Relaxed surfaces of K3CuSn4 (Pmmn)

Miller indices refer to the conventional cell with roughly a = 6.8 Å, b = 13.2 Å, c = 6.2 Å. A slab's termination, or an adsorbate's site, needn't be the most stable one. Unless it was free, the lattice is the bulk crystal's, which may come from another functional.

A (010) slab (2 Cu, 6 K and 8 Sn atoms), relaxed in r2SCAN:
16
Lattice="6.3522 0 0 0 7.04 0 0 0 28.4254" pbc="T T F"
K 4.163 5.28 8.022
Sn 1.021 5.28 9.519
K 6.201 1.76 10.812
Sn 3.017 3.729 11.036
Sn 3.017 6.831 11.036
Cu 5.19 5.28 11.052
Sn 1.031 5.28 12.546
K 2.113 1.76 14.109
K 4.24 5.28 14.316
Sn 5.321 1.76 15.88
Sn 3.335 0.209 17.39
Cu 1.162 1.76 17.373
Sn 3.335 3.311 17.39
K 0.151 5.28 17.613
Sn 5.331 1.76 18.906
K 2.189 1.76 20.404

A (120) slab (6 Cu, 18 K and 24 Sn atoms), relaxed in r2SCAN:
48
Lattice="6.3522 0 0 0 18.9454 0 0 0 32.1869" pbc="T T F"
K 4.013 18.373 7.944
K 5.894 13.733 8.789
Sn 0.866 17.384 9.135
Sn 2.814 15.213 9.348
Cu 5.038 16.449 10.345
K 2.263 11.71 10.355
Sn 2.906 17.671 11.26
Sn 3.414 8.594 11.53
Sn 5.404 10.757 11.506
Sn 0.899 15.57 11.574
K 6.196 0.446 12.331
K 4.36 5.174 12.409
Cu 1.235 9.711 12.623
K 4.112 14.351 12.895
Sn 1.11 3.84 13.636
Sn 3.091 1.677 13.682
Sn 5.403 8.69 13.701
Sn 3.395 10.822 13.678
Cu 5.277 2.799 14.742
K 2.19 7.482 14.924
K 2.003 17.113 15.023
K 0.293 12.177 15.054
Sn 3.11 3.931 15.774
Sn 1.114 1.79 15.876
Sn 5.238 15.889 16.311
Sn 3.242 13.749 16.413
K 6.059 5.502 17.133
K 4.349 0.566 17.164
K 4.162 10.197 17.263
Cu 1.075 14.88 17.445
Sn 2.957 6.857 18.509
Sn 0.949 8.99 18.486
Sn 3.262 16.002 18.505
Sn 5.242 13.839 18.551
K 2.24 3.328 19.292
Cu 5.118 7.968 19.564
K 1.992 12.506 19.778
K 0.157 17.234 19.856
Sn 5.453 2.109 20.613
Sn 0.948 6.922 20.681
Sn 2.938 9.085 20.657
Sn 3.446 0.008 20.926
Cu 1.315 1.231 21.842
K 4.09 5.969 21.832
Sn 3.538 2.467 22.839
Sn 5.487 0.295 23.052
K 0.458 3.946 23.398
K 2.339 18.252 24.243
